Relaxed structures from a DFT study of an adlayer of CH2CHCH2 on Ni/Si-terminated NiSi(010) (axes b < a < c)

They can include metastable forms and reference structures, such as a clean host or a free molecule. Learned potentials proposed many of the starting structures, and made any amorphous part.

A slab (C9H15Ni40Si40), relaxed in rev-vdW-DF2 with the first 32 atoms held:
104
Lattice="11.2008 0 0 -5.6004 10.3126 0 0 0 25" pbc="T T F"
Ni 1.742 0.04 6
Ni 7.342 0.04 6
Si -0.473 0.931 6
Si 5.128 0.931 6
Ni 1.058 2.618 6
Ni 6.659 2.618 6
Si 3.273 3.509 6
Si 8.873 3.509 6
Ni 1.742 5.196 6
Ni 7.343 5.196 6
Si -0.473 6.087 6
Si 5.128 6.087 6
Ni 1.058 7.774 6
Ni 6.659 7.774 6
Si -2.328 8.666 6
Si 3.273 8.666 6
Si 2.328 1.647 7.682
Si 7.928 1.647 7.682
Ni -1.058 2.538 7.682
Ni 4.542 2.538 7.682
Si 0.473 4.225 7.682
Si 6.073 4.225 7.682
Ni -1.742 5.117 7.682
Ni 3.858 5.117 7.682
Si -3.273 6.803 7.682
Si 2.328 6.803 7.682
Ni -1.058 7.695 7.682
Ni 4.542 7.695 7.682
Si 0.473 9.382 7.682
Si 6.073 9.382 7.682
Ni -1.742 10.273 7.682
Ni 3.858 10.273 7.682
Ni 1.741 0.053 9.348
Si -0.462 0.954 9.345
Si 5.159 0.951 9.308
Ni 6.645 7.772 9.334
Si 3.249 8.647 9.331
Ni 7.348 0.035 9.362
Ni 1.049 2.648 9.364
Ni 6.67 2.64 9.352
Si 3.28 3.549 9.357
Si 8.906 3.517 9.37
Ni 1.741 5.205 9.398
Ni 7.348 5.2 9.354
Si -0.494 6.113 9.375
Si 5.09 6.061 9.386
Ni 1.062 7.761 9.414
Si -2.339 8.64 9.354
Ni -1.749 10.284 10.921
Si 2.362 1.707 11.002
Si 8.018 1.668 10.96
Ni 4.537 2.535 10.995
Si 0.4 4.208 11.007
Si 6.015 4.243 10.972
Si -3.237 6.813 10.987
Ni 4.543 7.667 10.981
Si 0.37 9.381 10.986
Si 6.013 9.384 10.986
Ni 3.873 10.248 10.978
Ni -1.087 2.503 11.131
Ni -1.736 5.1 11.069
Si 2.381 6.749 11.109
Ni -1.117 7.691 11.14
Ni 3.904 5.087 11.248
Ni 1.709 0.126 12.421
Ni 7.322 0.102 12.359
Ni 6.719 2.696 12.405
Ni 7.243 5.285 12.46
Ni 1.015 7.801 12.468
Ni 6.789 7.878 12.503
Si 5.256 0.963 12.556
Ni 1.014 2.624 12.598
Ni 1.757 5.041 12.588
Si 3.133 8.684 12.578
Si 10.759 0.772 12.749
Si 8.78 3.582 12.74
Si -0.391 6.038 12.705
Si -2.344 8.859 12.73
Si 3.265 3.286 12.771
Si 5.207 6.296 12.789
H 2.269 0.277 14.246
C 4.344 0.939 14.239
C 0.762 4.266 14.185
C 4.077 8.705 14.247
C 5.128 7.582 14.312
H 6.164 8.059 14.299
C -2.294 10.119 14.273
C 3.833 2.403 14.424
H 0.635 3.16 14.391
C -0.559 5.007 14.363
C 4.566 10.185 14.395
C -1.773 4.09 14.481
H 9.323 0.466 14.793
H 4.669 3.008 14.821
H 1.558 4.608 14.872
H 8.579 4.638 14.932
H 5.112 0.735 15.005
H 3.32 8.515 15.028
H -1.567 3.222 15.136
H 5.391 10.258 15.13
H 3.012 2.457 15.163
H -0.491 5.702 15.218
H -2.318 9.567 15.229
H 5.14 7.051 15.279

A slab (C9H15Ni40Si40), relaxed in rev-vdW-DF2 with the first 32 atoms held:
104
Lattice="11.2008 0 0 -5.6004 10.3126 0 0 0 25" pbc="T T F"
Ni 1.742 0.04 6
Ni 7.342 0.04 6
Si -0.473 0.931 6
Si 5.128 0.931 6
Ni 1.058 2.618 6
Ni 6.659 2.618 6
Si 3.273 3.509 6
Si 8.873 3.509 6
Ni 1.742 5.196 6
Ni 7.343 5.196 6
Si -0.473 6.087 6
Si 5.128 6.087 6
Ni 1.058 7.774 6
Ni 6.659 7.774 6
Si -2.328 8.666 6
Si 3.273 8.666 6
Si 2.328 1.647 7.682
Si 7.928 1.647 7.682
Ni -1.058 2.538 7.682
Ni 4.542 2.538 7.682
Si 0.473 4.225 7.682
Si 6.073 4.225 7.682
Ni -1.742 5.117 7.682
Ni 3.858 5.117 7.682
Si -3.273 6.803 7.682
Si 2.328 6.803 7.682
Ni -1.058 7.695 7.682
Ni 4.542 7.695 7.682
Si 0.473 9.382 7.682
Si 6.073 9.382 7.682
Ni -1.742 10.273 7.682
Ni 3.858 10.273 7.682
Si -0.472 0.944 9.331
Ni 1.75 5.182 9.332
Si 5.154 6.083 9.329
Ni 1.052 7.787 9.342
Si -2.353 8.689 9.312
Si 3.246 8.657 9.334
Ni 1.739 0.058 9.356
Ni 7.35 0.064 9.376
Si 5.128 0.976 9.364
Ni 1.06 2.627 9.354
Ni 6.668 2.631 9.396
Si 3.303 3.471 9.38
Si 8.876 3.52 9.368
Ni 7.343 5.187 9.402
Si -0.469 6.058 9.359
Ni 6.657 7.782 9.37
Ni -1.049 7.712 10.915
Si 2.376 1.65 10.989
Ni -1.074 2.508 11.029
Si 0.418 4.223 10.988
Ni 3.848 5.086 10.962
Si -3.162 6.804 10.99
Si 2.371 6.792 10.978
Ni 4.514 7.666 10.994
Si 0.453 9.441 11.029
Si 5.972 9.402 10.975
Ni 3.889 10.237 10.987
Ni -1.72 10.282 11.01
Si 7.982 1.617 11.067
Si 5.995 4.178 11.063
Ni -1.699 5.092 11.135
Ni 4.473 2.503 11.241
Ni 1.661 0.112 12.431
Ni 7.365 5.213 12.44
Ni 1.074 7.822 12.419
Ni 6.679 7.829 12.359
Ni 6.638 2.579 12.528
Ni 1.13 2.688 12.463
Ni 1.602 5.276 12.497
Ni 7.503 0.02 12.648
Si 5.264 6.09 12.57
Si -2.451 8.71 12.561
Si -0.422 0.988 12.696
Si 8.775 3.449 12.726
Si -0.48 6.258 12.715
Si 5.257 0.732 12.776
Si 3.18 3.693 12.776
Si 3.215 8.454 12.773
C 4.323 6.084 14.239
H 0.549 7.986 14.227
C -1.514 8.682 14.23
C 9.756 1.293 14.334
C 3.263 4.97 14.297
H 2.233 5.456 14.293
C -0.498 7.531 14.252
C 8.449 0.518 14.399
C 9.559 2.824 14.365
C 3.828 7.555 14.407
C -0.966 10.135 14.402
H -0.668 3.339 14.48
H 3.816 0.449 14.802
H 4.668 8.152 14.807
H 7.658 1.127 14.869
H 5.082 5.881 15.013
H -2.272 8.498 15.011
H 2.964 9.918 15.001
H 3.007 7.613 15.147
H -0.141 10.167 15.138
H 10.414 0.997 15.175
H 8.921 3.113 15.222
H -0.473 6.976 15.207
H 3.251 4.429 15.259

A slab (C9H15Ni40Si40), relaxed in rev-vdW-DF2 with the first 32 atoms held:
104
Lattice="11.2008 0 0 -5.6004 10.3126 0 0 0 25" pbc="T T F"
Ni 1.742 0.04 6
Ni 7.342 0.04 6
Si -0.473 0.931 6
Si 5.128 0.931 6
Ni 1.058 2.618 6
Ni 6.659 2.618 6
Si 3.273 3.509 6
Si 8.873 3.509 6
Ni 1.742 5.196 6
Ni 7.343 5.196 6
Si -0.473 6.087 6
Si 5.128 6.087 6
Ni 1.058 7.774 6
Ni 6.659 7.774 6
Si -2.328 8.666 6
Si 3.273 8.666 6
Si 2.328 1.647 7.682
Si 7.928 1.647 7.682
Ni -1.058 2.538 7.682
Ni 4.542 2.538 7.682
Si 0.473 4.225 7.682
Si 6.073 4.225 7.682
Ni -1.742 5.117 7.682
Ni 3.858 5.117 7.682
Si -3.273 6.803 7.682
Si 2.328 6.803 7.682
Ni -1.058 7.695 7.682
Ni 4.542 7.695 7.682
Si 0.473 9.382 7.682
Si 6.073 9.382 7.682
Ni -1.742 10.273 7.682
Ni 3.858 10.273 7.682
Ni 7.347 0.014 9.344
Si -0.446 0.911 9.324
Ni 6.652 2.624 9.338
Si 3.232 3.549 9.303
Si 8.847 3.526 9.337
Ni 1.744 0.019 9.398
Si 5.147 0.879 9.356
Ni 1.051 2.617 9.354
Ni 1.731 5.237 9.357
Ni 7.346 5.228 9.37
Si -0.497 6.093 9.358
Si 5.117 6.154 9.367
Ni 1.053 7.785 9.357
Ni 6.67 7.793 9.401
Si 3.298 8.616 9.38
Si -2.314 8.667 9.37
Ni 4.549 2.549 10.875
Si 0.375 4.226 10.939
Si 2.449 1.638 10.963
Si 7.978 1.63 10.972
Ni -1.083 2.499 10.969
Si 5.994 4.287 10.973
Ni 3.863 5.161 10.999
Si 0.439 9.334 11.039
Ni 3.844 10.23 10.96
Ni -1.715 5.079 11.078
Si -3.208 6.8 11.067
Si 2.33 6.875 11.056
Ni -1.083 7.648 11.053
Si 5.991 9.33 11.069
Ni -1.693 10.23 11.113
Ni 4.469 7.67 11.264
Ni 1.086 2.657 12.331
Ni 1.753 0.077 12.418
Ni 6.676 2.695 12.378
Ni 1.699 5.222 12.36
Ni 7.199 0.148 12.51
Si 3.168 3.537 12.525
Ni 7.401 5.142 12.461
Si -0.351 0.939 12.569
Ni 6.671 7.745 12.553
Si 5.123 1.133 12.665
Si 8.822 3.321 12.736
Si -0.38 6.018 12.738
Ni 1.018 7.817 12.651
Si 5.251 5.896 12.79
Si -2.403 8.669 12.761
Si 3.12 8.843 12.765
C 9.888 0.944 14.228
C 5.076 2.355 14.24
H 6.124 2.795 14.231
C 4.07 3.517 14.211
H 7.785 0.348 14.283
C 3.211 10.159 14.276
C 9.416 2.429 14.38
C 4.616 4.968 14.403
C -0.274 7.622 14.419
C -1.406 8.61 14.426
C -0.751 6.191 14.583
H -1.038 9.638 14.577
H -0.935 3.017 14.773
H 3.796 5.588 14.811
H -1.787 6.084 14.934
H 10.634 0.734 15.014
H 3.295 3.33 14.975
H 0.597 7.899 15.035
H 8.596 2.511 15.12
H 5.439 4.991 15.141
H 5.073 1.786 15.188
H -0.068 5.556 15.164
H -2.122 8.393 15.243
H 3.188 9.613 15.235

A slab (C12H20Ni40Si40), relaxed in rev-vdW-DF2 with the first 32 atoms held:
112
Lattice="11.2008 0 0 -5.6004 10.3126 0 0 0 25" pbc="T T F"
Ni 1.742 0.04 6
Ni 7.342 0.04 6
Si -0.473 0.931 6
Si 5.128 0.931 6
Ni 1.058 2.618 6
Ni 6.659 2.618 6
Si 3.273 3.509 6
Si 8.873 3.509 6
Ni 1.742 5.196 6
Ni 7.343 5.196 6
Si -0.473 6.087 6
Si 5.128 6.087 6
Ni 1.058 7.774 6
Ni 6.659 7.774 6
Si -2.328 8.666 6
Si 3.273 8.666 6
Si 2.328 1.647 7.682
Si 7.928 1.647 7.682
Ni -1.058 2.538 7.682
Ni 4.542 2.538 7.682
Si 0.473 4.225 7.682
Si 6.073 4.225 7.682
Ni -1.742 5.117 7.682
Ni 3.858 5.117 7.682
Si -3.273 6.803 7.682
Si 2.328 6.803 7.682
Ni -1.058 7.695 7.682
Ni 4.542 7.695 7.682
Si 0.473 9.382 7.682
Si 6.073 9.382 7.682
Ni -1.742 10.273 7.682
Ni 3.858 10.273 7.682
Si -0.433 0.951 9.311
Si 5.168 0.951 9.311
Si 3.262 3.483 9.338
Si 8.863 3.483 9.338
Si -0.433 6.107 9.311
Si 5.168 6.107 9.311
Si -2.338 8.64 9.338
Si 3.262 8.64 9.338
Ni 1.74 0.047 9.393
Ni 7.341 0.047 9.393
Ni 1.069 2.644 9.367
Ni 6.669 2.644 9.367
Ni 1.74 5.204 9.394
Ni 7.341 5.204 9.394
Ni 1.069 7.801 9.367
Ni 6.669 7.801 9.367
Ni -1.731 5.095 10.9
Ni 3.869 5.095 10.901
Ni -1.731 10.252 10.9
Ni 3.87 10.252 10.9
Si 2.406 1.656 11.021
Si 8.006 1.655 11.021
Ni -1.064 2.511 11.04
Ni 4.536 2.511 11.039
Si -3.194 6.812 11.021
Si 2.406 6.812 11.021
Ni -1.064 7.668 11.039
Ni 4.536 7.668 11.038
Si 0.403 4.243 11.064
Si 6.003 4.243 11.064
Si 0.404 9.4 11.065
Si 6.004 9.4 11.064
Ni 1.75 0.144 12.545
Ni 7.35 0.144 12.546
Ni 1.11 2.648 12.49
Ni 6.71 2.648 12.489
Ni 1.749 5.3 12.545
Ni 7.349 5.3 12.544
Ni 1.111 7.804 12.49
Ni 6.71 7.804 12.489
Si -0.439 0.923 12.658
Si 5.161 0.923 12.658
Si 3.246 3.599 12.66
Si 8.846 3.599 12.66
Si -0.441 6.08 12.657
Si 5.16 6.079 12.656
Si -2.356 8.755 12.659
Si 3.247 8.756 12.66
C 2.713 0.717 14.247
C 8.315 0.718 14.247
H -0.327 3.562 14.249
C -2.89 5.875 14.246
C 2.714 5.876 14.245
H -0.33 8.71 14.245
H 5.273 8.715 14.249
C 4.196 0.344 14.259
C 9.798 0.346 14.26
H 5.27 3.557 14.253
C -1.355 3.969 14.273
C 4.244 3.968 14.274
C -1.407 5.504 14.259
C 4.196 5.503 14.259
C -1.356 9.121 14.272
C 4.246 9.124 14.272
H 2.542 1.775 14.488
H 8.143 1.776 14.488
H -3.062 6.933 14.488
H 2.542 6.934 14.487
H 2.156 0.125 15
H 7.758 0.126 15.001
H 2.158 5.284 14.999
H 7.754 5.281 14.998
H 4.727 0.771 15.138
H 10.328 0.772 15.139
H -0.878 5.932 15.138
H 4.727 5.931 15.136
H -1.864 3.573 15.17
H 3.731 3.573 15.169
H -1.866 8.725 15.169
H 3.736 8.728 15.17

A slab (C12H20Ni40Si40), relaxed in rev-vdW-DF2 with the first 32 atoms held:
112
Lattice="11.2008 0 0 -5.6004 10.3126 0 0 0 25" pbc="T T F"
Ni 1.742 0.04 6
Ni 7.342 0.04 6
Si -0.473 0.931 6
Si 5.128 0.931 6
Ni 1.058 2.618 6
Ni 6.659 2.618 6
Si 3.273 3.509 6
Si 8.873 3.509 6
Ni 1.742 5.196 6
Ni 7.343 5.196 6
Si -0.473 6.087 6
Si 5.128 6.087 6
Ni 1.058 7.774 6
Ni 6.659 7.774 6
Si -2.328 8.666 6
Si 3.273 8.666 6
Si 2.328 1.647 7.682
Si 7.928 1.647 7.682
Ni -1.058 2.538 7.682
Ni 4.542 2.538 7.682
Si 0.473 4.225 7.682
Si 6.073 4.225 7.682
Ni -1.742 5.117 7.682
Ni 3.858 5.117 7.682
Si -3.273 6.803 7.682
Si 2.328 6.803 7.682
Ni -1.058 7.695 7.682
Ni 4.542 7.695 7.682
Si 0.473 9.382 7.682
Si 6.073 9.382 7.682
Ni -1.742 10.273 7.682
Ni 3.858 10.273 7.682
Si -0.433 0.941 9.31
Si 5.145 0.938 9.322
Si 3.251 3.467 9.335
Si 8.856 3.488 9.331
Si -0.439 6.1 9.319
Si 5.174 6.107 9.309
Si -2.338 8.661 9.332
Si 3.262 8.655 9.335
Ni 1.739 0.065 9.385
Ni 7.335 0.051 9.391
Ni 1.06 2.643 9.377
Ni 6.66 2.625 9.365
Ni 1.737 5.196 9.398
Ni 7.344 5.197 9.38
Ni 1.067 7.801 9.365
Ni 6.67 7.807 9.378
Ni -1.729 5.091 10.935
Ni 3.872 5.083 10.895
Ni -1.759 10.26 10.933
Ni 3.877 10.261 10.915
Si 7.998 1.65 11.029
Ni -1.078 2.49 11.017
Ni 4.509 2.48 11.044
Si 5.967 4.195 11.002
Si -3.17 6.83 11.002
Si 2.43 6.822 10.992
Ni -1.058 7.693 11.022
Ni 4.549 7.68 11.018
Si 2.345 1.677 11.091
Si 0.412 4.206 11.074
Si 0.388 9.429 11.057
Si 6.011 9.426 11.063
Ni 7.294 5.239 12.369
Ni 1.118 7.818 12.443
Ni 6.694 2.66 12.486
Ni 1.779 5.316 12.498
Ni 6.7 7.781 12.454
Ni 1.743 0.127 12.585
Ni 7.343 0.143 12.555
Si 8.841 3.603 12.648
Si -0.391 6.093 12.604
Si 3.236 8.748 12.634
Si -0.429 0.924 12.72
Si 5.159 0.907 12.681
Ni 1.015 2.704 12.673
Si 3.231 3.59 12.651
Si 5.16 6.07 12.658
Si -2.386 8.711 12.695
C 2.71 5.89 14.218
H 5.244 8.643 14.232
C 4.205 0.303 14.28
C 9.784 0.279 14.279
C 2.728 0.694 14.269
C 8.309 0.678 14.266
H 5.241 3.543 14.259
C -1.326 3.987 14.277
C 4.219 3.962 14.269
C -1.181 5.524 14.256
C 4.185 5.498 14.254
H -2.172 6.011 14.349
H -0.341 8.659 14.258
C -1.362 9.078 14.291
C 4.22 9.06 14.252
C 0.012 3.274 14.366
H 8.16 1.744 14.49
H 2.57 1.759 14.488
H 2.547 6.949 14.456
H 0.771 3.927 14.823
H 2.165 0.125 15.037
H 7.743 0.106 15.028
H -0.057 2.367 14.981
H 2.136 5.309 14.967
H -1.971 3.696 15.129
H -0.555 5.863 15.105
H 4.711 5.921 15.136
H 3.697 8.653 15.136
H 4.741 0.718 15.161
H 10.303 0.652 15.186
H 3.696 3.574 15.163
H -1.872 8.689 15.191

A slab (C12H20Ni40Si40), relaxed in rev-vdW-DF2 with the first 32 atoms held:
112
Lattice="11.2008 0 0 -5.6004 10.3126 0 0 0 25" pbc="T T F"
Ni 1.742 0.04 6
Ni 7.342 0.04 6
Si -0.473 0.931 6
Si 5.128 0.931 6
Ni 1.058 2.618 6
Ni 6.659 2.618 6
Si 3.273 3.509 6
Si 8.873 3.509 6
Ni 1.742 5.196 6
Ni 7.343 5.196 6
Si -0.473 6.087 6
Si 5.128 6.087 6
Ni 1.058 7.774 6
Ni 6.659 7.774 6
Si -2.328 8.666 6
Si 3.273 8.666 6
Si 2.328 1.647 7.682
Si 7.928 1.647 7.682
Ni -1.058 2.538 7.682
Ni 4.542 2.538 7.682
Si 0.473 4.225 7.682
Si 6.073 4.225 7.682
Ni -1.742 5.117 7.682
Ni 3.858 5.117 7.682
Si -3.273 6.803 7.682
Si 2.328 6.803 7.682
Ni -1.058 7.695 7.682
Ni 4.542 7.695 7.682
Si 0.473 9.382 7.682
Si 6.073 9.382 7.682
Ni -1.742 10.273 7.682
Ni 3.858 10.273 7.682
Si -0.464 0.947 9.332
Si 5.131 0.967 9.333
Si 8.857 3.48 9.334
Si 5.151 6.04 9.35
Si -0.447 6.057 9.332
Ni 6.661 7.78 9.345
Si -2.356 8.658 9.324
Si 3.216 8.711 9.293
Ni 1.743 0.07 9.383
Ni 7.32 0.092 9.383
Ni 1.074 2.633 9.39
Ni 6.652 2.634 9.355
Si 3.309 3.512 9.389
Ni 1.751 5.177 9.388
Ni 7.345 5.179 9.362
Ni 1.048 7.78 9.369
Ni 4.558 7.724 10.864
Ni -1.736 10.267 10.943
Ni 9.431 0 10.983
Ni -1.119 2.478 11.036
Si 6.055 4.145 11.05
Si 0.396 4.162 11.043
Ni -1.745 5.05 10.99
Si -3.203 6.779 10.987
Si 2.448 6.8 10.971
Ni -1.079 7.643 10.97
Si 0.352 9.404 10.981
Si 5.999 9.441 10.998
Si 2.375 1.691 11.083
Si 7.906 1.745 11.126
Ni 4.535 2.491 11.13
Ni 3.93 5.097 11.119
Ni 1.051 7.776 12.345
Ni 7.247 0.093 12.425
Ni 1.744 5.237 12.396
Ni 6.747 7.853 12.429
Ni 1.801 0.081 12.505
Ni 7.258 5.272 12.483
Si 3.126 8.703 12.503
Si -0.388 6.045 12.625
Si 5.167 6.32 12.624
Si -2.337 8.664 12.626
Si -0.371 0.755 12.738
Ni 0.983 2.646 12.653
Si 3.219 3.556 12.739
Si 8.829 3.575 12.702
Si 5.14 0.875 12.804
Ni 6.632 2.704 12.839
C 5.114 7.558 14.193
H 6.155 8.028 14.205
H -0.349 8.525 14.24
C 4.072 8.691 14.167
C 4.145 0.13 14.339
C 2.661 0.485 14.295
C -1.292 3.92 14.309
C -1.123 5.455 14.299
C -1.381 8.916 14.261
C 0.031 3.169 14.378
H -2.1 5.956 14.44
C 4.577 10.159 14.352
C 4.052 3.64 14.502
H 2.453 1.529 14.553
H 9.328 0.443 14.735
C 5.408 3.018 14.661
C 6.614 3.713 14.705
H 4.083 4.716 14.743
H 6.627 4.812 14.671
H 0.798 3.792 14.871
H 3.316 8.484 14.944
H -0.076 2.25 14.975
H -3.506 10.165 15.007
H -0.46 5.774 15.127
H 5.123 6.995 15.144
H -1.914 8.463 15.117
H 5.379 10.211 15.111
H 5.426 2.048 15.153
H 3.354 3.181 15.221
H 7.454 3.258 15.231
H -1.895 3.647 15.194
H 4.623 0.468 15.281

A slab (C12H20Ni40Si40), relaxed in rev-vdW-DF2 with the first 32 atoms held:
112
Lattice="11.2008 0 0 -5.6004 10.3126 0 0 0 25" pbc="T T F"
Ni 1.742 0.04 6
Ni 7.342 0.04 6
Si -0.473 0.931 6
Si 5.128 0.931 6
Ni 1.058 2.618 6
Ni 6.659 2.618 6
Si 3.273 3.509 6
Si 8.873 3.509 6
Ni 1.742 5.196 6
Ni 7.343 5.196 6
Si -0.473 6.087 6
Si 5.128 6.087 6
Ni 1.058 7.774 6
Ni 6.659 7.774 6
Si -2.328 8.666 6
Si 3.273 8.666 6
Si 2.328 1.647 7.682
Si 7.928 1.647 7.682
Ni -1.058 2.538 7.682
Ni 4.542 2.538 7.682
Si 0.473 4.225 7.682
Si 6.073 4.225 7.682
Ni -1.742 5.117 7.682
Ni 3.858 5.117 7.682
Si -3.273 6.803 7.682
Si 2.328 6.803 7.682
Ni -1.058 7.695 7.682
Ni 4.542 7.695 7.682
Si 0.473 9.382 7.682
Si 6.073 9.382 7.682
Ni -1.742 10.273 7.682
Ni 3.858 10.273 7.682
Si -0.45 0.948 9.329
Si 5.17 0.963 9.306
Si 3.264 3.498 9.336
Si 8.87 3.485 9.339
Si -0.444 6.092 9.316
Si 5.156 6.12 9.325
Si -2.347 8.63 9.332
Ni 1.736 0.046 9.389
Ni 7.345 0.047 9.42
Ni 1.065 2.645 9.361
Ni 6.671 2.654 9.365
Ni 1.738 5.204 9.393
Ni 7.34 5.205 9.381
Ni 1.066 7.785 9.354
Ni 6.662 7.797 9.373
Si 3.281 8.649 9.358
Ni -1.737 5.074 10.924
Ni 3.874 5.11 10.922
Ni -1.733 10.246 10.876
Si 2.42 1.675 10.99
Si 8.014 1.687 11.017
Ni 4.54 2.534 11.029
Si -3.216 6.79 11.028
Si 2.395 6.81 11.015
Ni -1.088 7.628 11.029
Si 0.358 9.361 11.003
Ni 3.869 10.263 10.965
Ni -1.06 2.516 11.056
Si 0.408 4.242 11.069
Si 6.008 4.268 11.062
Ni 4.529 7.68 11.107
Si 6.015 9.394 11.057
Ni 7.289 0.106 12.434
Ni 1.809 0.146 12.484
Ni 1.128 2.643 12.48
Ni 6.688 2.646 12.474
Ni 1.071 7.797 12.452
Ni 6.706 7.807 12.5
Si -0.375 0.886 12.649
Si 5.14 0.92 12.628
Ni 1.749 5.301 12.559
Ni 7.343 5.293 12.578
Si -2.352 8.734 12.643
Si 3.248 3.601 12.665
Si 8.813 3.562 12.701
Si -0.445 6.05 12.672
Si 5.164 6.084 12.702
Si 3.204 8.768 12.678
C 4.211 0.331 14.24
C 2.727 0.7 14.223
H -0.329 8.683 14.222
H -0.354 3.509 14.275
H 5.27 3.534 14.259
C -1.374 3.932 14.303
C 4.244 3.945 14.284
C -1.404 5.469 14.279
C 4.199 5.48 14.287
C -2.882 5.86 14.268
C 2.718 5.862 14.264
C -1.349 9.108 14.251
C 10.315 0.192 14.386
C 3.527 9.55 14.427
C 2.2 10.291 14.392
H 2.554 1.756 14.472
H -3.039 6.924 14.496
H 2.56 6.928 14.484
H 7.867 1.018 14.746
H 5.631 9.984 14.706
H 1.392 9.763 14.914
H 2.175 0.101 14.971
H 2.156 5.288 15.028
H 7.758 5.284 15.031
H 4.738 0.757 15.12
H 10.162 1.034 15.086
H 3.73 3.541 15.175
H -1.888 3.553 15.206
H -0.865 5.891 15.155
H 4.724 5.896 15.174
H -1.857 8.715 15.15
H 3.61 8.835 15.267

A slab (C15H25Ni40Si40), relaxed in rev-vdW-DF2 with the first 32 atoms held:
120
Lattice="11.2008 0 0 -5.6004 10.3126 0 0 0 25" pbc="T T F"
Ni 1.742 0.04 6
Ni 7.342 0.04 6
Si -0.473 0.931 6
Si 5.128 0.931 6
Ni 1.058 2.618 6
Ni 6.659 2.618 6
Si 3.273 3.509 6
Si 8.873 3.509 6
Ni 1.742 5.196 6
Ni 7.343 5.196 6
Si -0.473 6.087 6
Si 5.128 6.087 6
Ni 1.058 7.774 6
Ni 6.659 7.774 6
Si -2.328 8.666 6
Si 3.273 8.666 6
Si 2.328 1.647 7.682
Si 7.928 1.647 7.682
Ni -1.058 2.538 7.682
Ni 4.542 2.538 7.682
Si 0.473 4.225 7.682
Si 6.073 4.225 7.682
Ni -1.742 5.117 7.682
Ni 3.858 5.117 7.682
Si -3.273 6.803 7.682
Si 2.328 6.803 7.682
Ni -1.058 7.695 7.682
Ni 4.542 7.695 7.682
Si 0.473 9.382 7.682
Si 6.073 9.382 7.682
Ni -1.742 10.273 7.682
Ni 3.858 10.273 7.682
Si 5.149 0.878 9.344
Si -0.469 0.956 9.322
Si 3.247 3.54 9.323
Si 8.848 3.526 9.319
Si -0.468 6.097 9.328
Si -2.316 8.656 9.343
Ni 1.75 0.043 9.385
Ni 7.337 0.034 9.382
Ni 1.059 2.634 9.36
Ni 6.653 2.629 9.38
Ni 1.75 5.232 9.39
Ni 7.318 5.224 9.37
Si 5.082 6.117 9.385
Ni 1.064 7.774 9.368
Ni 6.654 7.784 9.373
Si 3.258 8.645 9.359
Ni 4.531 2.5 10.9
Si 5.965 9.387 10.944
Si 2.398 1.666 11.033
Si 7.981 1.7 11.025
Ni -1.074 2.555 11.012
Si 0.41 4.229 10.955
Si 5.953 4.254 10.981
Ni -1.742 5.098 11.01
Si -3.208 6.85 11.026
Ni -1.725 10.216 11.041
Ni 3.845 10.285 10.987
Ni 3.848 5.143 11.112
Ni -1.036 7.626 11.05
Ni 4.485 7.707 11.112
Si 0.429 9.305 11.059
Si 2.305 6.856 11.156
Ni 7.25 0.146 12.425
Ni 7.237 5.312 12.415
Ni -3.865 10.294 12.439
Ni 6.607 2.733 12.507
Ni 1.747 5.09 12.518
Ni 6.708 7.895 12.546
Si -0.38 0.977 12.565
Ni 1.115 2.693 12.556
Si 8.725 3.571 12.617
Si 5.137 1.004 12.651
Si 3.362 3.451 12.662
Si -0.393 5.971 12.671
Si -2.279 8.642 12.701
Si 3.175 8.807 12.692
Si 5.147 6.205 12.778
Ni 1.029 7.785 12.816
C 0.79 4.223 14.115
C -4.838 9.592 14.085
C 10.644 0.043 14.242
H 3.124 0.952 14.243
C 4.158 1.327 14.283
C 4.244 2.85 14.307
H 0.752 3.105 14.329
C 5.738 3.172 14.294
C -0.59 4.854 14.295
H 6.208 8.497 14.292
C -1.749 3.864 14.358
C 3.814 9.474 14.401
H 3.46 6.732 14.51
C -1.521 8.376 14.476
H 5.965 4.208 14.559
C 4.385 6.134 14.562
C -0.047 8.624 14.564
H 0.248 9.675 14.563
H 4.021 5.109 14.722
H 1.546 4.614 14.821
H -1.771 7.343 14.769
H -4.073 9.911 14.812
H 2.967 10.099 14.755
H -1.455 2.928 14.868
H 8.616 4.287 14.944
C 0.947 7.724 14.924
H 6.275 2.526 15.015
H 10.73 0.759 15.08
H 7.176 6.201 15.06
H 4.659 0.911 15.175
H 3.715 3.257 15.198
H -0.609 5.486 15.196
H 3.983 8.703 15.171
H -2.059 9.047 15.17
H 0.712 6.723 15.277
H 1.902 8.118 15.272
C 5.197 6.515 15.766
C 6.526 6.473 15.899
H 4.607 6.814 16.644
H 7.012 6.725 16.843
